Relaxed structures: P213 CoSi(100) on Im-3m Cr(100)

1 cell of CoSi(100) on 2 of Cr(100), with [001] along [011]; the film is strained by −4.6% and −4.6% in the plane and +4.5% along its normal. The learned potential PET-MAD placed the film on the substrate, for up to three pairs of terminations. DFT then relaxed up to 6 Å on each side of the interface, with the rest of the substrate held and the rest of the film rigid, and the same atoms of each slab alone.

The interface (12 Co, 16 Cr and 12 Si atoms), relaxed in r2SCAN+rVV10:
40
Lattice="2.9508 2.9508 0 -2.9508 2.9508 0 0 0 38.4" pbc="T T F"
Cr -1.475 1.475 7.08
Cr 1.475 1.475 7.08
Cr 0 0 8.556
Cr 0 2.951 8.556
Cr -1.475 1.475 10.031
Cr 1.475 1.475 10.031
Cr 0 0 11.507
Cr 0 2.951 11.507
Cr -1.477 1.48 12.987
Cr 1.473 1.478 12.984
Cr 0.001 2.963 14.448
Cr -0.005 0.006 14.455
Cr 1.459 1.478 15.945
Cr -1.472 1.498 15.957
Cr 0.023 3 17.337
Cr 2.874 2.905 17.371
Co -1.15 1.86 19.031
Si -1.824 4.074 19.019
Si 0.433 3.324 19.901
Co 2.52 2.531 20.048
Co -1.305 3.374 21.315
Si -0.468 1.331 21.389
Si 0.128 4.847 22.237
Co 1.023 2.732 22.295
Co -1.052 1.879 23.621
Si -1.902 3.925 23.686
Si 0.469 3.346 24.529
Co -0.431 5.448 24.584
Co -1.306 3.367 25.91
Si -0.461 1.318 25.967
Si 0.115 4.851 26.806
Co 1.022 2.749 26.853
Co -1.064 1.877 28.147
Si -1.907 3.929 28.226
Si 0.476 3.346 29.098
Co -0.435 5.449 29.072
Co -1.338 3.342 30.366
Si -0.478 1.292 30.607
Co 1.04 2.738 31.282
Si 0.136 4.792 31.358

The strained slab of P213 CoSi(100) alone (12 Co and 12 Si atoms), relaxed in r2SCAN+rVV10:
24
Lattice="2.9508 2.9508 0 -2.9508 2.9508 0 0 0 25.6" pbc="T T F"
Si 0.942 1.047 6.662
Co -1.112 1.953 6.714
Si 0.404 3.386 7.408
Co 2.443 2.519 7.626
Si -0.501 1.377 8.923
Co -1.347 3.421 8.91
Si 0.088 4.893 9.799
Co 0.985 2.785 9.856
Co -1.083 1.916 11.176
Si -1.934 3.962 11.232
Co 2.486 2.538 12.137
Si 0.435 3.387 12.082
Si -0.495 1.359 13.52
Co -1.339 3.407 13.463
Co 0.988 2.789 14.406
Si 0.081 4.891 14.359
Co -1.098 1.918 15.7
Si 1.01 1.019 15.779
Co 2.481 2.539 16.625
Si 0.442 3.386 16.651
Co -1.372 3.383 17.92
Si -0.512 1.332 18.16
Co 1.006 2.779 18.835
Si 0.102 4.833 18.911
